Relaxed structures from a DFT study of HCl adsorbed on hydroxylated wurtzite ZnO(0001), with 5.6 bridging OH per nm²

They can include metastable forms and reference structures, such as a clean host or a free molecule. Learned potentials proposed many of the starting structures, and made any amorphous part.

A slab (ClH13O54Zn48), relaxed in r2SCAN+rVV10 with the first 54 atoms held:
116
Lattice="11.174 0 0 -5.587 9.677 0 0 0 29" pbc="T T F"
H 0.863 1.576 5
H 6.45 1.576 5
H 0.863 4.802 5
H 6.45 4.801 5
H 0.863 8.027 5
H 6.45 8.027 5
O 0.86 1.577 5.964
O 6.447 1.577 5.964
O 3.672 3.197 5.997
O 9.259 3.197 5.997
O 0.86 4.803 5.964
O 6.447 4.803 5.964
O -1.915 6.423 5.997
O 3.672 6.423 5.997
O 0.86 8.028 5.964
O 6.447 8.029 5.964
O -1.915 9.648 5.997
O 3.672 9.649 5.997
Zn 4.475 1.585 6.592
Zn 10.062 1.585 6.592
Zn 1.898 3.19 6.626
Zn 7.486 3.19 6.626
Zn -1.112 4.81 6.592
Zn 4.475 4.81 6.592
Zn -3.688 6.416 6.626
Zn 1.899 6.416 6.626
Zn -1.112 8.036 6.592
Zn 4.475 8.036 6.592
Zn -3.688 9.642 6.626
Zn 1.898 9.642 6.626
O 4.606 1.587 8.586
O 10.193 1.587 8.586
O 1.752 3.179 8.559
O 7.339 3.179 8.559
O -0.981 4.812 8.586
O 4.606 4.812 8.586
O 1.752 6.405 8.559
O 7.339 6.405 8.559
O -0.981 8.038 8.586
O 4.606 8.038 8.586
O -3.836 9.63 8.559
O 1.752 9.63 8.559
Zn 3.638 3.2 9.166
Zn 9.225 3.2 9.166
Zn -1.949 6.425 9.166
Zn 3.638 6.425 9.166
Zn -1.949 9.651 9.166
Zn 3.638 9.651 9.166
Zn 0.864 1.565 9.272
Zn 6.451 1.565 9.272
Zn 0.864 4.791 9.272
Zn 6.451 4.79 9.272
Zn 0.864 8.016 9.272
Zn 6.451 8.016 9.272
O 3.609 3.175 11.116
O 9.211 3.194 11.128
O -2.018 6.447 11.117
O 3.602 6.392 11.14
O -1.999 9.665 11.119
O 9.171 0 11.164
O 0.853 1.552 11.212
O 0.885 4.795 11.214
O 6.459 4.805 11.23
O 0.913 8.024 11.246
O 6.435 7.994 11.215
O 6.478 1.579 11.252
Zn -1.026 8.048 11.647
Zn 4.559 1.584 11.736
Zn -1.036 4.837 11.661
Zn 4.532 8.034 11.7
Zn 10.151 1.6 11.796
Zn 4.555 4.772 11.751
Zn 1.796 3.155 11.88
Zn 7.407 3.218 11.913
Zn 1.798 6.382 11.926
Zn -3.829 9.609 11.879
Zn 7.36 6.411 11.965
Zn 1.782 9.648 11.978
O -1.031 4.957 13.571
O 4.434 8.03 13.628
O -1.009 8.124 13.565
O 4.567 1.545 13.678
O 4.497 4.698 13.682
O 10.166 1.656 13.753
O 1.784 3.118 13.824
O -3.846 9.528 13.842
O 7.49 3.272 13.896
O 1.792 6.33 13.971
O 7.375 6.421 13.958
O 1.741 9.656 14.079
Zn 3.725 6.357 14.328
Zn -1.883 6.525 14.329
Zn -1.972 9.653 14.262
Zn 9.303 0.01 14.378
Zn 6.37 1.724 14.428
Zn -1.787 3.339 14.396
Zn 0.739 4.673 14.402
Zn 0.728 7.923 14.407
Zn 3.663 3.092 14.517
Zn 0.827 1.462 14.588
Zn 6.277 4.797 14.591
Zn 6.208 7.991 14.57
O 5.485 3.114 15.697
O 5.281 6.385 15.695
O 5.287 9.588 15.7
O -0.471 3.913 15.85
O -0.588 7.006 15.852
O -1.281 9.426 16.188
H -0.369 6.244 16.403
H -1.112 8.45 16.358
Cl 2.283 2.026 16.532
H -0.062 3.298 16.469
H 5.381 3.002 16.646
H 5.16 6.394 16.648
H 5.27 9.629 16.66
H 3.678 0.147 16.809

A slab (ClH13O54Zn48), relaxed in r2SCAN+rVV10 with the first 54 atoms held:
116
Lattice="11.174 0 0 -5.587 9.677 0 0 0 29" pbc="T T F"
H 0.863 1.576 5
H 6.45 1.576 5
H 0.863 4.802 5
H 6.45 4.801 5
H 0.863 8.027 5
H 6.45 8.027 5
O 0.86 1.577 5.964
O 6.447 1.577 5.964
O 3.672 3.197 5.997
O 9.259 3.197 5.997
O 0.86 4.803 5.964
O 6.447 4.803 5.964
O -1.915 6.423 5.997
O 3.672 6.423 5.997
O 0.86 8.028 5.964
O 6.447 8.029 5.964
O -1.915 9.648 5.997
O 3.672 9.649 5.997
Zn 4.475 1.585 6.592
Zn 10.062 1.585 6.592
Zn 1.898 3.19 6.626
Zn 7.486 3.19 6.626
Zn -1.112 4.81 6.592
Zn 4.475 4.81 6.592
Zn -3.688 6.416 6.626
Zn 1.899 6.416 6.626
Zn -1.112 8.036 6.592
Zn 4.475 8.036 6.592
Zn -3.688 9.642 6.626
Zn 1.898 9.642 6.626
O 4.606 1.587 8.586
O 10.193 1.587 8.586
O 1.752 3.179 8.559
O 7.339 3.179 8.559
O -0.981 4.812 8.586
O 4.606 4.812 8.586
O 1.752 6.405 8.559
O 7.339 6.405 8.559
O -0.981 8.038 8.586
O 4.606 8.038 8.586
O -3.836 9.63 8.559
O 1.752 9.63 8.559
Zn 3.638 3.2 9.166
Zn 9.225 3.2 9.166
Zn -1.949 6.425 9.166
Zn 3.638 6.425 9.166
Zn -1.949 9.651 9.166
Zn 3.638 9.651 9.166
Zn 0.864 1.565 9.272
Zn 6.451 1.565 9.272
Zn 0.864 4.791 9.272
Zn 6.451 4.79 9.272
Zn 0.864 8.016 9.272
Zn 6.451 8.016 9.272
O 9.215 -0.001 11.131
O 9.175 3.144 11.14
O 3.59 3.179 11.118
O -2.005 6.399 11.135
O 3.581 6.413 11.118
O -1.999 9.61 11.134
O 0.893 1.57 11.248
O 6.441 1.581 11.217
O 0.877 4.835 11.23
O 6.464 4.818 11.218
O 6.479 8.011 11.219
O 0.886 8.065 11.242
Zn 4.534 1.56 11.703
Zn -1.049 4.776 11.668
Zn 4.554 4.798 11.684
Zn -1.035 8.003 11.707
Zn 4.564 8.03 11.666
Zn 10.174 1.578 11.805
Zn 7.412 0.015 11.912
Zn 1.788 3.211 11.905
Zn 7.342 3.197 11.912
Zn 1.793 6.45 11.922
Zn 7.362 6.412 11.984
Zn -3.804 9.608 11.952
O 4.458 1.512 13.628
O -1.058 4.684 13.593
O 4.485 4.764 13.598
O 4.506 7.994 13.566
O -1.022 7.918 13.656
O 10.239 1.586 13.779
O 7.466 0.089 13.906
O 7.296 3.194 13.887
O 1.776 3.298 13.9
O 7.385 6.388 13.977
O 1.777 6.523 13.968
O -3.788 9.558 13.957
Zn 9.178 3.125 14.3
Zn -1.882 6.306 14.34
Zn 3.716 6.396 14.318
Zn -1.88 9.546 14.348
Zn 3.686 3.16 14.357
Zn 0.72 4.902 14.395
Zn 0.782 8.195 14.377
Zn 3.779 9.604 14.426
Zn 0.906 1.57 14.493
Zn 6.225 1.597 14.557
Zn 6.223 4.77 14.591
Zn 6.203 7.961 14.633
O 5.257 3.105 15.687
O 5.24 6.262 15.675
O -0.238 9.52 15.658
O -0.55 5.76 15.848
O 5.015 9.103 15.884
O -1.638 3.425 16.308
H -1.241 4.348 16.313
H 10.978 0.112 16.45
H -0.898 2.859 16.606
H 5.12 3.098 16.638
H -0.265 6.332 16.567
H 5.143 6.467 16.609
H -0.296 9.527 16.617
Cl 1.18 2.017 16.731

A slab (ClH13O54Zn48), relaxed in r2SCAN+rVV10 with the first 54 atoms held:
116
Lattice="11.174 0 0 -5.587 9.677 0 0 0 29" pbc="T T F"
H 0.863 1.576 5
H 6.45 1.576 5
H 0.863 4.802 5
H 6.45 4.801 5
H 0.863 8.027 5
H 6.45 8.027 5
O 0.86 1.577 5.964
O 6.447 1.577 5.964
O 3.672 3.197 5.997
O 9.259 3.197 5.997
O 0.86 4.803 5.964
O 6.447 4.803 5.964
O -1.915 6.423 5.997
O 3.672 6.423 5.997
O 0.86 8.028 5.964
O 6.447 8.029 5.964
O -1.915 9.648 5.997
O 3.672 9.649 5.997
Zn 4.475 1.585 6.592
Zn 10.062 1.585 6.592
Zn 1.898 3.19 6.626
Zn 7.486 3.19 6.626
Zn -1.112 4.81 6.592
Zn 4.475 4.81 6.592
Zn -3.688 6.416 6.626
Zn 1.899 6.416 6.626
Zn -1.112 8.036 6.592
Zn 4.475 8.036 6.592
Zn -3.688 9.642 6.626
Zn 1.898 9.642 6.626
O 4.606 1.587 8.586
O 10.193 1.587 8.586
O 1.752 3.179 8.559
O 7.339 3.179 8.559
O -0.981 4.812 8.586
O 4.606 4.812 8.586
O 1.752 6.405 8.559
O 7.339 6.405 8.559
O -0.981 8.038 8.586
O 4.606 8.038 8.586
O -3.836 9.63 8.559
O 1.752 9.63 8.559
Zn 3.638 3.2 9.166
Zn 9.225 3.2 9.166
Zn -1.949 6.425 9.166
Zn 3.638 6.425 9.166
Zn -1.949 9.651 9.166
Zn 3.638 9.651 9.166
Zn 0.864 1.565 9.272
Zn 6.451 1.565 9.272
Zn 0.864 4.791 9.272
Zn 6.451 4.79 9.272
Zn 0.864 8.016 9.272
Zn 6.451 8.016 9.272
O 3.584 3.212 11.146
O 9.171 3.198 11.121
O -2.005 6.441 11.129
O 3.604 6.39 11.142
O 3.598 9.634 11.118
O -1.991 9.669 11.137
O 0.873 1.551 11.218
O 6.47 1.558 11.23
O 0.862 4.82 11.218
O 6.469 4.808 11.237
O 0.887 8.002 11.226
O 6.489 8.035 11.227
Zn 4.56 1.6 11.707
Zn 10.135 1.582 11.68
Zn -1.05 4.819 11.685
Zn -1.028 8.048 11.69
Zn 4.572 8.02 11.67
Zn 4.576 4.8 11.769
Zn 1.737 3.188 11.883
Zn 7.366 3.186 11.934
Zn 1.795 9.612 11.913
Zn 1.798 6.402 11.959
Zn 7.37 6.423 11.96
Zn -3.794 9.64 11.973
O 10.087 1.591 13.601
O -1.11 4.838 13.61
O 4.563 8.014 13.588
O -1.033 8.095 13.621
O 4.571 1.672 13.657
O 4.592 4.752 13.733
O 7.361 3.148 13.918
O 1.666 3.198 13.863
O 1.836 9.562 13.911
O 1.83 6.377 13.963
O 7.4 6.453 13.965
O -3.753 9.672 13.977
Zn 3.552 3.206 14.211
Zn 9.276 3.205 14.327
Zn -1.865 6.48 14.317
Zn 3.742 9.623 14.291
Zn 3.75 0.035 14.352
Zn 3.743 6.419 14.356
Zn 6.373 1.505 14.459
Zn 0.632 4.816 14.544
Zn 0.647 1.587 14.566
Zn 6.367 4.861 14.638
Zn 0.71 8.006 14.559
Zn 6.277 8.066 14.595
O 10.878 0.01 15.677
O 5.364 0.096 15.678
O -0.32 3.235 15.699
O -0.283 6.477 15.683
O 5.254 6.558 15.712
O 3.534 2.982 16.315
H 5.268 0.266 16.62
H 4.451 3.228 16.614
H -0.525 3.251 16.638
H -0.417 6.508 16.634
H 5.16 9.662 16.628
Cl 6.419 3.681 16.731
H 5.255 6.371 16.654
H 2.926 3.571 16.773

A slab (ClH13O54Zn48), relaxed in r2SCAN+rVV10 with the first 54 atoms held:
116
Lattice="11.174 0 0 -5.587 9.677 0 0 0 29" pbc="T T F"
H 0.863 1.576 5
H 6.45 1.576 5
H 0.863 4.802 5
H 6.45 4.801 5
H 0.863 8.027 5
H 6.45 8.027 5
O 0.86 1.577 5.964
O 6.447 1.577 5.964
O 3.672 3.197 5.997
O 9.259 3.197 5.997
O 0.86 4.803 5.964
O 6.447 4.803 5.964
O -1.915 6.423 5.997
O 3.672 6.423 5.997
O 0.86 8.028 5.964
O 6.447 8.029 5.964
O -1.915 9.648 5.997
O 3.672 9.649 5.997
Zn 4.475 1.585 6.592
Zn 10.062 1.585 6.592
Zn 1.898 3.19 6.626
Zn 7.486 3.19 6.626
Zn -1.112 4.81 6.592
Zn 4.475 4.81 6.592
Zn -3.688 6.416 6.626
Zn 1.899 6.416 6.626
Zn -1.112 8.036 6.592
Zn 4.475 8.036 6.592
Zn -3.688 9.642 6.626
Zn 1.898 9.642 6.626
O 4.606 1.587 8.586
O 10.193 1.587 8.586
O 1.752 3.179 8.559
O 7.339 3.179 8.559
O -0.981 4.812 8.586
O 4.606 4.812 8.586
O 1.752 6.405 8.559
O 7.339 6.405 8.559
O -0.981 8.038 8.586
O 4.606 8.038 8.586
O -3.836 9.63 8.559
O 1.752 9.63 8.559
Zn 3.638 3.2 9.166
Zn 9.225 3.2 9.166
Zn -1.949 6.425 9.166
Zn 3.638 6.425 9.166
Zn -1.949 9.651 9.166
Zn 3.638 9.651 9.166
Zn 0.864 1.565 9.272
Zn 6.451 1.565 9.272
Zn 0.864 4.791 9.272
Zn 6.451 4.79 9.272
Zn 0.864 8.016 9.272
Zn 6.451 8.016 9.272
O 3.629 0.003 11.135
O 9.188 3.174 11.117
O -2.001 6.411 11.141
O 3.579 6.419 11.134
O 3.615 9.62 11.124
O 6.493 1.539 11.218
O 0.862 1.572 11.207
O 3.618 3.201 11.171
O 0.828 4.81 11.215
O 6.478 4.821 11.24
O 0.874 8.01 11.21
O 6.472 8.052 11.244
Zn 4.615 1.583 11.745
Zn 10.128 1.565 11.736
Zn 4.574 4.851 11.719
Zn -1.028 8.03 11.685
Zn 4.55 8.02 11.748
Zn -1.069 4.781 11.763
Zn 1.816 0.003 11.906
Zn 1.733 3.199 11.856
Zn 7.387 3.165 11.901
Zn 1.759 6.401 11.936
Zn 7.376 6.444 11.942
Zn 1.815 9.594 11.93
O -1.085 8.048 13.607
O 10.129 1.526 13.652
O 4.684 1.677 13.725
O -1.18 4.734 13.694
O 4.584 4.86 13.693
O 4.561 7.947 13.683
O 1.765 3.215 13.836
O 1.901 0.091 13.893
O 7.351 3.152 13.854
O 1.705 6.348 13.903
O 1.86 9.481 13.89
Zn 3.644 3.238 13.979
O 7.353 6.513 14
Zn 3.794 0.03 14.343
Zn -1.874 6.429 14.338
Zn 6.436 4.779 14.372
Zn 3.585 6.423 14.419
Zn 6.366 8.196 14.41
Zn 3.748 9.601 14.445
Zn 9.257 3.069 14.504
Zn 6.511 1.433 14.603
Zn 0.709 1.615 14.57
Zn 0.619 4.78 14.577
Zn 0.669 7.98 14.559
O -0.098 3.179 15.708
O -0.328 6.44 15.711
O 5.463 9.538 15.677
O -0.255 9.632 15.679
O 5.77 4.611 16.254
O 4.046 6.328 16.319
Cl 8.15 1.765 16.407
H 4.996 5.378 16.414
H 5.308 0.018 16.637
H -0.275 3.112 16.65
H 5.306 9.399 16.615
H -0.462 6.479 16.661
H 3.31 6.166 16.913
H 6.364 4.518 17.002

A slab (ClH13O54Zn48), relaxed in r2SCAN+rVV10 with the first 54 atoms held:
116
Lattice="11.174 0 0 -5.587 9.677 0 0 0 29" pbc="T T F"
H 0.863 1.576 5
H 6.45 1.576 5
H 0.863 4.802 5
H 6.45 4.801 5
H 0.863 8.027 5
H 6.45 8.027 5
O 0.86 1.577 5.964
O 6.447 1.577 5.964
O 3.672 3.197 5.997
O 9.259 3.197 5.997
O 0.86 4.803 5.964
O 6.447 4.803 5.964
O -1.915 6.423 5.997
O 3.672 6.423 5.997
O 0.86 8.028 5.964
O 6.447 8.029 5.964
O -1.915 9.648 5.997
O 3.672 9.649 5.997
Zn 4.475 1.585 6.592
Zn 10.062 1.585 6.592
Zn 1.898 3.19 6.626
Zn 7.486 3.19 6.626
Zn -1.112 4.81 6.592
Zn 4.475 4.81 6.592
Zn -3.688 6.416 6.626
Zn 1.899 6.416 6.626
Zn -1.112 8.036 6.592
Zn 4.475 8.036 6.592
Zn -3.688 9.642 6.626
Zn 1.898 9.642 6.626
O 4.606 1.587 8.586
O 10.193 1.587 8.586
O 1.752 3.179 8.559
O 7.339 3.179 8.559
O -0.981 4.812 8.586
O 4.606 4.812 8.586
O 1.752 6.405 8.559
O 7.339 6.405 8.559
O -0.981 8.038 8.586
O 4.606 8.038 8.586
O -3.836 9.63 8.559
O 1.752 9.63 8.559
Zn 3.638 3.2 9.166
Zn 9.225 3.2 9.166
Zn -1.949 6.425 9.166
Zn 3.638 6.425 9.166
Zn -1.949 9.651 9.166
Zn 3.638 9.651 9.166
Zn 0.864 1.565 9.272
Zn 6.451 1.565 9.272
Zn 0.864 4.791 9.272
Zn 6.451 4.79 9.272
Zn 0.864 8.016 9.272
Zn 6.451 8.016 9.272
O 3.602 3.167 11.14
O 9.157 3.222 11.117
O -1.999 6.44 11.119
O -1.977 9.627 11.116
O 3.625 9.646 11.128
O 0.886 1.569 11.214
O 6.46 1.58 11.23
O 0.914 4.8 11.246
O 6.436 4.769 11.215
O 3.585 6.452 11.164
O 6.441 8.004 11.213
O 0.893 8.031 11.252
Zn -1.025 4.823 11.647
Zn 4.556 1.547 11.749
Zn 10.139 1.611 11.661
Zn 4.533 4.81 11.699
Zn -1.027 8.035 11.735
Zn 4.565 8.052 11.798
Zn 1.799 3.157 11.925
Zn 7.346 6.384 11.88
Zn -3.79 9.607 11.882
Zn 1.821 9.67 11.914
Zn 7.361 3.187 11.966
Zn 1.783 6.424 11.977
O 10.144 1.731 13.57
O 4.434 4.805 13.628
O -1.008 4.899 13.565
O 4.5 1.475 13.68
O -1.018 7.997 13.676
O 7.328 6.303 13.843
O 4.58 8.109 13.755
O -3.8 9.57 13.826
O 7.49 0.048 13.897
O 1.793 3.106 13.97
O 7.378 3.197 13.958
O 1.741 6.432 14.079
Zn 3.726 3.133 14.327
Zn -1.88 3.3 14.329
Zn -1.971 6.428 14.261
Zn 9.389 0.114 14.398
Zn 0.74 1.448 14.402
Zn 0.73 4.698 14.407
Zn 3.716 6.461 14.379
Zn 0.783 8.177 14.429
Zn -1.921 9.545 14.513
Zn 6.279 1.573 14.59
Zn 6.209 4.766 14.57
Zn 6.415 7.914 14.592
O 5.282 3.159 15.694
O 5.283 6.359 15.7
O -0.107 9.567 15.696
O 10.705 0.691 15.85
O -0.583 3.783 15.852
O -1.269 6.208 16.184
H -0.363 3.022 16.403
H -1.101 5.232 16.357
H 11.115 0.077 16.469
Cl -3.313 8.465 16.535
H 5.16 3.169 16.647
H -0.209 9.454 16.645
H 5.269 6.404 16.66
H -1.893 6.609 16.806

A slab (ClH13O54Zn48), relaxed in r2SCAN+rVV10 with the first 54 atoms held:
116
Lattice="11.174 0 0 -5.587 9.677 0 0 0 29" pbc="T T F"
H 0.863 1.576 5
H 6.45 1.576 5
H 0.863 4.802 5
H 6.45 4.801 5
H 0.863 8.027 5
H 6.45 8.027 5
O 0.86 1.577 5.964
O 6.447 1.577 5.964
O 3.672 3.197 5.997
O 9.259 3.197 5.997
O 0.86 4.803 5.964
O 6.447 4.803 5.964
O -1.915 6.423 5.997
O 3.672 6.423 5.997
O 0.86 8.028 5.964
O 6.447 8.029 5.964
O -1.915 9.648 5.997
O 3.672 9.649 5.997
Zn 4.475 1.585 6.592
Zn 10.062 1.585 6.592
Zn 1.898 3.19 6.626
Zn 7.486 3.19 6.626
Zn -1.112 4.81 6.592
Zn 4.475 4.81 6.592
Zn -3.688 6.416 6.626
Zn 1.899 6.416 6.626
Zn -1.112 8.036 6.592
Zn 4.475 8.036 6.592
Zn -3.688 9.642 6.626
Zn 1.898 9.642 6.626
O 4.606 1.587 8.586
O 10.193 1.587 8.586
O 1.752 3.179 8.559
O 7.339 3.179 8.559
O -0.981 4.812 8.586
O 4.606 4.812 8.586
O 1.752 6.405 8.559
O 7.339 6.405 8.559
O -0.981 8.038 8.586
O 4.606 8.038 8.586
O -3.836 9.63 8.559
O 1.752 9.63 8.559
Zn 3.638 3.2 9.166
Zn 9.225 3.2 9.166
Zn -1.949 6.425 9.166
Zn 3.638 6.425 9.166
Zn -1.949 9.651 9.166
Zn 3.638 9.651 9.166
Zn 0.864 1.565 9.272
Zn 6.451 1.565 9.272
Zn 0.864 4.791 9.272
Zn 6.451 4.79 9.272
Zn 0.864 8.016 9.272
Zn 6.451 8.016 9.272
O 3.602 3.212 11.116
O -1.959 6.383 11.135
O 3.615 6.443 11.124
O 3.578 9.645 11.134
O -2.002 9.652 11.141
O 0.89 1.555 11.239
O 6.415 1.566 11.215
O 9.204 3.186 11.171
O 0.905 4.838 11.218
O 6.449 4.804 11.207
O 0.873 8.043 11.21
O 6.472 8.001 11.245
Zn 10.159 1.536 11.718
Zn -0.973 4.804 11.746
Zn 4.541 4.821 11.736
Zn -1.029 8.033 11.685
Zn 4.55 8.044 11.748
Zn 4.518 1.605 11.763
Zn 1.8 3.212 11.899
Zn 7.32 3.177 11.857
Zn 7.402 6.373 11.906
Zn 1.814 6.459 11.93
Zn -3.799 9.609 11.942
Zn 1.758 9.652 11.937
O -1.087 8.014 13.607
O 10.17 1.524 13.691
O 4.406 1.65 13.693
O -0.904 4.708 13.726
O 4.541 4.858 13.652
O 4.56 8.117 13.683
O 7.352 3.164 13.837
O 7.29 0.031 13.903
O 1.764 3.23 13.851
O 7.486 6.29 13.895
O 1.86 6.576 13.891
Zn 9.231 3.146 13.981
O -3.822 9.547 14.001
Zn -1.794 6.355 14.343
Zn -1.875 9.633 14.339
Zn 0.847 1.604 14.367
Zn 3.748 6.462 14.441
Zn 6.364 7.863 14.41
Zn 3.583 9.64 14.422
Zn 3.669 3.315 14.504
Zn 6.205 1.601 14.578
Zn 6.295 4.766 14.57
Zn 0.923 4.948 14.603
Zn 0.667 8.078 14.559
O 5.489 3.206 15.708
O -0.255 6.431 15.679
O 5.457 6.525 15.677
O -0.33 9.623 15.711
O 0.173 1.799 16.247
O 9.628 0.072 16.32
H -0.594 1.035 16.415
Cl 2.555 4.605 16.411
H 5.31 3.276 16.65
H -0.279 6.371 16.637
H 5.301 6.667 16.615
H -0.464 9.59 16.662
H 8.889 0.223 16.914
H 0.762 1.909 16.997

A slab (ClH13O54Zn48), relaxed in r2SCAN+rVV10 with the first 54 atoms held:
116
Lattice="11.174 0 0 -5.587 9.677 0 0 0 29" pbc="T T F"
H 0.863 1.576 5
H 6.45 1.576 5
H 0.863 4.802 5
H 6.45 4.801 5
H 0.863 8.027 5
H 6.45 8.027 5
O 0.86 1.577 5.964
O 6.447 1.577 5.964
O 3.672 3.197 5.997
O 9.259 3.197 5.997
O 0.86 4.803 5.964
O 6.447 4.803 5.964
O -1.915 6.423 5.997
O 3.672 6.423 5.997
O 0.86 8.028 5.964
O 6.447 8.029 5.964
O -1.915 9.648 5.997
O 3.672 9.649 5.997
Zn 4.475 1.585 6.592
Zn 10.062 1.585 6.592
Zn 1.898 3.19 6.626
Zn 7.486 3.19 6.626
Zn -1.112 4.81 6.592
Zn 4.475 4.81 6.592
Zn -3.688 6.416 6.626
Zn 1.899 6.416 6.626
Zn -1.112 8.036 6.592
Zn 4.475 8.036 6.592
Zn -3.688 9.642 6.626
Zn 1.898 9.642 6.626
O 4.606 1.587 8.586
O 10.193 1.587 8.586
O 1.752 3.179 8.559
O 7.339 3.179 8.559
O -0.981 4.812 8.586
O 4.606 4.812 8.586
O 1.752 6.405 8.559
O 7.339 6.405 8.559
O -0.981 8.038 8.586
O 4.606 8.038 8.586
O -3.836 9.63 8.559
O 1.752 9.63 8.559
Zn 3.638 3.2 9.166
Zn 9.225 3.2 9.166
Zn -1.949 6.425 9.166
Zn 3.638 6.425 9.166
Zn -1.949 9.651 9.166
Zn 3.638 9.651 9.166
Zn 0.864 1.565 9.272
Zn 6.451 1.565 9.272
Zn 0.864 4.791 9.272
Zn 6.451 4.79 9.272
Zn 0.864 8.016 9.272
Zn 6.451 8.016 9.272
O 9.187 3.212 11.117
O -1.972 6.442 11.124
O 3.628 6.382 11.135
O -2.01 9.644 11.134
O 3.585 9.652 11.141
O 0.826 1.566 11.215
O 6.477 1.554 11.24
O 3.618 3.184 11.171
O 0.861 4.803 11.207
O 6.492 4.836 11.218
O 0.884 8 11.244
O 6.459 8.041 11.21
Zn 4.572 1.534 11.721
Zn -1.047 4.82 11.736
Zn 4.614 4.803 11.745
Zn -1.038 8.043 11.748
Zn 4.558 8.032 11.685
Zn 10.104 1.604 11.764
Zn 1.732 3.176 11.856
Zn 7.386 3.21 11.902
Zn 1.814 6.372 11.907
Zn 7.401 6.458 11.93
Zn 1.789 9.607 11.941
Zn -3.83 9.651 11.935
O 4.5 8.012 13.607
O 4.582 1.522 13.695
O 9.991 1.65 13.694
O 4.683 4.707 13.726
O -1.047 4.857 13.653
O -1.027 8.116 13.683
O 1.764 3.163 13.835
O 1.699 0.03 13.9
O 7.347 3.225 13.855
O 1.898 6.288 13.895
O -3.728 6.574 13.89
Zn 3.642 3.146 13.979
O 1.766 9.543 13.999
Zn 3.792 6.353 14.343
Zn 3.712 9.631 14.339
Zn 6.434 1.597 14.372
Zn -1.84 6.461 14.444
Zn 0.778 7.861 14.411
Zn -2.009 9.637 14.419
Zn 9.254 3.315 14.506
Zn 0.617 1.601 14.578
Zn 0.708 4.764 14.569
Zn 6.51 4.947 14.603
Zn 6.254 8.076 14.559
O -0.096 3.204 15.709
O 5.332 6.428 15.678
O -0.129 6.524 15.678
O 5.257 9.621 15.711
O 4.015 0.059 16.323
O 5.769 1.75 16.259
H 4.984 1.001 16.417
Cl 8.149 4.613 16.406
H 5.308 6.37 16.637
H -0.287 6.665 16.616
H -0.27 3.274 16.651
H 5.123 9.587 16.662
H 3.273 0.235 16.906
H 6.363 1.826 17.009

A slab (ClH13O54Zn48), relaxed in r2SCAN+rVV10 with the first 54 atoms held:
116
Lattice="11.174 0 0 -5.587 9.677 0 0 0 29" pbc="T T F"
H 0.863 1.576 5
H 6.45 1.576 5
H 0.863 4.802 5
H 6.45 4.801 5
H 0.863 8.027 5
H 6.45 8.027 5
O 0.86 1.577 5.964
O 6.447 1.577 5.964
O 3.672 3.197 5.997
O 9.259 3.197 5.997
O 0.86 4.803 5.964
O 6.447 4.803 5.964
O -1.915 6.423 5.997
O 3.672 6.423 5.997
O 0.86 8.028 5.964
O 6.447 8.029 5.964
O -1.915 9.648 5.997
O 3.672 9.649 5.997
Zn 4.475 1.585 6.592
Zn 10.062 1.585 6.592
Zn 1.898 3.19 6.626
Zn 7.486 3.19 6.626
Zn -1.112 4.81 6.592
Zn 4.475 4.81 6.592
Zn -3.688 6.416 6.626
Zn 1.899 6.416 6.626
Zn -1.112 8.036 6.592
Zn 4.475 8.036 6.592
Zn -3.688 9.642 6.626
Zn 1.898 9.642 6.626
O 4.606 1.587 8.586
O 10.193 1.587 8.586
O 1.752 3.179 8.559
O 7.339 3.179 8.559
O -0.981 4.812 8.586
O 4.606 4.812 8.586
O 1.752 6.405 8.559
O 7.339 6.405 8.559
O -0.981 8.038 8.586
O 4.606 8.038 8.586
O -3.836 9.63 8.559
O 1.752 9.63 8.559
Zn 3.638 3.2 9.166
Zn 9.225 3.2 9.166
Zn -1.949 6.425 9.166
Zn 3.638 6.425 9.166
Zn -1.949 9.651 9.166
Zn 3.638 9.651 9.166
Zn 0.864 1.565 9.272
Zn 6.451 1.565 9.272
Zn 0.864 4.791 9.272
Zn 6.451 4.79 9.272
Zn 0.864 8.016 9.272
Zn 6.451 8.016 9.272
O 3.575 3.209 11.148
O 9.15 3.169 11.129
O -1.974 6.423 11.138
O 3.602 6.439 11.115
O -1.96 9.604 11.136
O 3.618 9.656 11.126
O 6.44 1.583 11.209
O 0.892 4.786 11.232
O 6.431 4.826 11.224
O 6.468 8.005 11.22
O 0.898 8.06 11.219
O 0.89 1.56 11.254
Zn -1.036 4.782 11.646
Zn 4.538 1.58 11.688
Zn 10.142 1.58 11.737
Zn 4.559 8.037 11.732
Zn 4.529 4.835 11.751
Zn -0.987 8.009 11.765
Zn 7.398 0.003 11.92
Zn 7.314 3.203 11.9
Zn 1.8 6.439 11.893
Zn 7.383 6.405 11.946
Zn -3.774 9.594 11.897
Zn 1.778 3.178 11.963
O 4.455 1.579 13.612
O -1.039 4.687 13.572
O 10.148 1.625 13.688
O 4.424 4.879 13.683
O -0.904 7.938 13.723
O 4.562 8.069 13.653
O 7.446 0.131 13.882
O 7.24 3.237 13.88
O 7.459 6.379 13.927
O 1.771 6.45 13.853
O -3.703 9.527 13.891
O 1.722 3.152 14.06
Zn 9.132 3.163 14.22
Zn 3.692 3.209 14.346
Zn -1.806 6.329 14.31
Zn -1.806 9.57 14.326
Zn 0.785 1.418 14.417
Zn 0.744 4.883 14.359
Zn 3.669 6.531 14.492
Zn 3.743 9.649 14.452
Zn 6.216 1.617 14.551
Zn 6.215 4.845 14.572
Zn 6.323 7.974 14.564
Zn 0.913 8.182 14.569
O 5.317 0.003 15.675
O 11.041 0.076 15.692
O 5.253 3.193 15.72
O 5.462 6.436 15.709
O -0.498 5.675 15.872
O -1.763 3.514 16.261
H -1.271 4.415 16.285
Cl 2.52 7.877 16.409
H -0.094 6.245 16.537
H 10.911 0.154 16.641
H -0.286 9.666 16.636
H 5.087 3.163 16.666
H 5.284 6.504 16.651
H 8.598 3.607 16.765
